Relaxed structures from a DFT study of interstitial F in amorphous In-Ga-Zn oxide (In:Ga:Zn = 3:1:1)

They can include metastable forms and reference structures, such as a clean host or a free molecule. Learned potentials proposed many of the starting structures, and made any amorphous part.

A periodic cell (FGa14In42O98Zn14, charge -1), relaxed in r2SCAN:
169
Lattice="13.011 0 0 0 13.011 0 0 0 13.011" pbc="T T T"
O 10.068 7.816 0.146
Zn 1.051 8.179 0.123
O 5.086 9.743 0.148
In 6.171 0.833 0.442
In 1.364 2.889 0.451
O 12.568 9.434 0.513
O 2.56 4.691 0.751
Ga 3.616 10.786 0.835
In 8.82 11.316 0.776
In 11.157 3.326 0.87
Zn 6.569 8.675 0.893
O 12.816 0.292 1.05
In 4.347 3.545 1.049
In 7.606 3.595 1.129
O 6.063 5.114 1.161
In 0.267 11.311 1.247
Zn 10.964 8.823 1.427
O 10.066 1.592 1.515
O 9.525 4.571 1.484
O 2.248 11.817 1.557
O 4.865 12.33 1.564
O 7.692 12.845 1.715
O 5.865 2.394 1.787
O 7.938 9.68 1.778
O 10.688 11.303 1.765
O 12.942 3.151 1.902
O 1.248 7.549 1.931
Zn 11.283 0.274 2.149
O 2.684 2.225 2.053
In 2.147 5.839 2.503
O 3.401 9.577 2.461
O 5.945 7.744 2.618
In 3.215 0.279 2.656
Ga 5.735 5.919 2.788
Zn 8.766 1.288 2.885
O 4.044 5.11 2.985
O 7.93 3.191 3.204
O 0.043 10.484 3.177
In 6.316 12.247 3.224
O 10.427 8.759 3.269
In 1.601 9.04 3.443
Ga 4.819 8.989 3.396
In 1.098 2.57 3.621
In 8.157 8.88 3.682
In 9.618 4.387 3.778
In 10.861 10.775 3.804
O 11.475 5.345 3.914
O 5.989 10.322 3.941
O 1.484 4.558 3.95
O 8.81 6.551 4.02
O 11.709 12.816 4.02
O 4.696 0.242 4.166
O 1.643 0.512 4.213
Zn 10.7 7.099 4.15
O 8.833 10.842 4.301
O 7.743 0.396 4.413
O 9.931 2.291 4.465
O 6.12 5.309 4.468
O 1.655 7.258 4.63
In 0.49 11.86 4.875
In 4.323 4.285 4.955
In 0.182 5.722 5.077
O 4.285 8.587 5.115
In 7.715 2.381 5.178
O 3.131 2.56 5.258
O 1.52 10.086 5.349
O 12.997 2.508 5.524
In 11.273 1.19 5.57
Ga 4.48 1.257 5.645
O 7.302 8.334 5.557
In 7.569 6.18 5.706
Ga 8.305 11.97 5.662
O 8.582 4.275 5.82
O 11.899 7.391 5.764
O 11.745 10.658 5.806
O 5.698 2.654 5.989
In 5.432 10.081 6.041
In 2.968 7.538 6.313
O 6.541 11.891 6.319
In 1.663 1.374 6.41
O 3.579 5.511 6.419
In 0.013 9.068 6.411
O 9.856 12.812 6.439
O 0.132 12.969 6.779
O 3.492 0.405 6.973
O 0.662 5.217 7.021
O 8.891 10.632 7.072
O 8.061 2.068 7.298
O 10.848 4.832 7.29
Ga 10.652 11.047 7.27
Ga 9.428 3.635 7.388
O 10.797 2.226 7.499
In 12.5 3.566 7.52
O 6.567 5.469 7.454
In 8.125 8.828 7.457
In 11.097 6.806 7.617
O 8.972 6.968 7.583
O 1.391 8.101 7.57
O 3.885 10.43 7.593
In 2.501 4.565 7.921
O 11.294 9.131 7.921
O 6.26 9.553 7.947
In 6.441 3.351 7.996
O 1.456 2.714 8.053
O 4.26 7.531 8.065
Zn 6.67 11.494 8.218
Ga 3.564 12.123 8.323
In 9.455 0.752 8.354
Ga 5.112 5.983 8.516
O 4.523 4.182 8.747
Zn -0.001 12.62 8.737
Ga 4.559 9.181 8.885
O 10.94 11.986 8.86
O 8.444 4.023 8.968
O 1.926 12.059 9.216
O 8.007 12.467 9.238
In 8.125 6.012 9.32
O 5.167 12.227 9.315
O 12.16 6.987 9.469
F 8.433 9.315 9.537
O 12.393 3.723 9.642
O 2.276 5.759 9.609
In 1.424 7.693 9.607
Ga 11.656 8.805 9.689
Zn 6.467 0.534 10.04
O 6.302 2.435 9.952
O 6.199 6.339 9.981
O 12.736 0.908 10.145
O 3.309 1.808 10.076
O 2.98 9.037 10.105
In 1.286 2.355 10.175
O 9.478 1.687 10.273
O 0.255 9.446 10.298
Zn 11.26 2.349 10.354
In 9.334 11.43 10.482
O 5.402 9.244 10.562
Ga 4.638 2.877 10.733
O 9.448 6.787 10.656
Zn 8.095 3.029 10.887
In 12.624 5.361 10.948
O 10.548 9.678 10.868
In 1.928 10.785 10.913
In 5.792 11 11.514
O 1.212 3.961 11.589
In 8.767 8.529 11.624
Zn 3.31 0.555 11.702
In 2.714 5.524 11.723
O 0.987 6.869 11.688
O 4.548 4.388 11.774
Ga 3.999 8.717 11.803
O 6.646 12.783 11.776
Zn 12.02 10.285 11.884
O 7.983 10.44 11.949
O 3.663 11.71 11.915
O 7.849 4.666 12.017
O 0.281 11.7 11.974
O 1.516 1.297 12.145
In 6.032 5.933 12.06
Ga 12.798 0.503 12.162
O 10.046 12.272 12.23
O 11.54 1.949 12.271
O 4.133 6.981 12.276
O 11.276 4.848 12.393
Zn 9.608 1.114 12.497
O 4.542 1.886 12.458
O 7.917 2.066 12.705
In 9.479 5.886 12.699
O 7.319 7.423 12.684
O 2.459 9.518 12.69

A periodic cell (FGa14In42O98Zn14, charge -1), relaxed in HSE06:
169
Lattice="13.011 0 0 0 13.011 0 0 0 13.011" pbc="T T T"
Zn 1.055 8.159 0.13
O 5.069 9.749 0.14
O 10.009 7.815 0.187
In 6.177 0.848 0.448
In 1.392 2.896 0.445
O 12.566 9.415 0.52
O 2.59 4.683 0.736
Ga 3.614 10.784 0.837
In 8.783 11.321 0.771
In 11.172 3.292 0.857
Zn 6.539 8.664 0.911
O 12.794 0.223 1.031
In 4.364 3.55 1.053
In 7.619 3.612 1.133
O 6.062 5.118 1.163
In 0.3 11.275 1.231
Zn 10.909 8.885 1.431
O 10.079 1.563 1.52
O 9.559 4.531 1.462
O 2.257 11.821 1.554
O 4.86 12.353 1.577
O 7.673 12.844 1.721
O 5.88 2.411 1.773
O 7.887 9.707 1.791
O 10.643 11.222 1.767
O 12.956 3.108 1.875
O 1.308 7.547 1.942
Zn 11.272 0.216 2.132
O 2.687 2.223 2.054
In 2.16 5.818 2.479
O 3.408 9.607 2.498
O 5.888 7.747 2.623
In 3.206 0.284 2.66
Ga 5.723 5.922 2.787
Zn 8.757 1.301 2.882
O 4.04 5.103 2.993
O 7.948 3.182 3.203
O 0.05 10.48 3.166
In 6.297 12.276 3.229
O 10.377 8.758 3.301
Ga 4.821 9.009 3.436
In 1.609 9.045 3.451
In 1.092 2.577 3.613
In 8.159 8.99 3.693
In 9.65 4.358 3.775
In 10.875 10.765 3.817
O 1.46 4.566 3.912
O 11.506 5.332 3.923
O 8.855 6.391 4.004
O 5.984 10.356 3.98
O 11.702 12.8 4.023
Zn 10.68 7.073 4.148
O 4.673 0.239 4.181
O 1.635 0.521 4.204
O 8.853 10.901 4.305
O 7.721 0.413 4.42
O 9.936 2.279 4.469
O 6.111 5.312 4.461
O 1.64 7.292 4.658
In 0.486 11.87 4.873
In 4.335 4.293 4.964
In 0.196 5.736 5.066
In 7.73 2.383 5.191
O 4.285 8.641 5.159
O 3.139 2.578 5.262
O 1.497 10.103 5.343
O 12.995 2.495 5.515
O 7.415 8.271 5.497
In 11.271 1.186 5.57
Ga 4.478 1.275 5.649
In 7.601 6.137 5.667
Ga 8.302 11.999 5.673
O 8.595 4.239 5.848
O 11.895 7.39 5.771
O 11.746 10.656 5.81
O 5.709 2.656 5.989
In 5.339 10.208 6.057
In 2.971 7.544 6.317
O 6.545 11.927 6.343
In 1.661 1.391 6.402
O 3.546 5.521 6.389
In 0.016 9.06 6.401
O 9.852 12.82 6.453
O 0.152 12.974 6.771
O 3.485 0.423 6.974
O 0.659 5.195 6.993
O 8.888 10.622 7.059
O 8.057 2.065 7.321
Ga 10.646 11.031 7.273
Ga 9.429 3.624 7.417
O 10.842 4.829 7.361
O 6.58 5.477 7.42
In 8.098 8.825 7.417
O 10.804 2.222 7.499
In 12.499 3.569 7.523
In 11.096 6.805 7.609
O 8.985 6.994 7.61
O 1.395 8.11 7.568
O 3.865 10.471 7.617
In 2.501 4.579 7.908
O 11.314 9.14 7.916
O 6.235 9.555 7.884
O 1.464 2.727 8.047
In 6.447 3.369 7.996
O 4.253 7.527 8.074
Zn 6.684 11.484 8.235
Ga 3.564 12.169 8.35
In 9.458 0.749 8.362
Ga 5.146 5.995 8.498
O 4.528 4.211 8.702
Zn 0.006 12.623 8.73
Ga 4.545 9.188 8.871
O 10.934 11.98 8.857
O 8.423 4.039 8.976
O 1.932 12.064 9.233
In 8.157 6.029 9.319
O 5.179 12.251 9.304
O 8.028 12.453 9.257
O 12.151 6.983 9.46
F 8.407 9.272 9.521
O 12.419 3.712 9.647
O 2.234 5.749 9.599
In 1.419 7.69 9.599
Ga 11.652 8.797 9.677
O 6.293 2.438 9.948
Zn 6.489 0.533 10.048
O 6.233 6.324 9.964
O 12.76 0.909 10.145
O 3.306 1.819 10.092
O 2.965 9.033 10.099
In 1.293 2.359 10.17
O 9.483 1.708 10.259
O 0.25 9.426 10.302
Zn 11.278 2.333 10.357
O 5.375 9.284 10.541
In 9.339 11.409 10.493
O 9.446 6.778 10.69
Ga 4.647 2.858 10.758
Zn 8.091 3.046 10.891
In 12.652 5.348 10.938
O 10.543 9.663 10.862
In 1.931 10.776 10.909
In 5.783 11.002 11.53
O 1.238 3.954 11.587
In 8.749 8.515 11.633
Zn 3.301 0.557 11.721
In 2.728 5.518 11.697
O 0.995 6.852 11.684
O 4.562 4.391 11.757
Ga 3.992 8.721 11.789
O 6.615 12.783 11.792
Zn 12.044 10.241 11.873
O 7.978 10.43 11.943
O 3.653 11.707 11.912
O 7.867 4.683 12.05
In 6.044 5.931 12.043
O 0.285 11.681 11.956
Ga 12.811 0.487 12.161
O 1.509 1.301 12.158
O 4.136 6.979 12.222
O 9.996 12.267 12.239
O 11.539 1.921 12.271
O 11.315 4.836 12.389
Zn 9.601 1.116 12.497
O 4.539 1.891 12.473
O 7.914 2.079 12.712
In 9.531 5.869 12.701
O 7.256 7.463 12.651
O 2.458 9.514 12.689
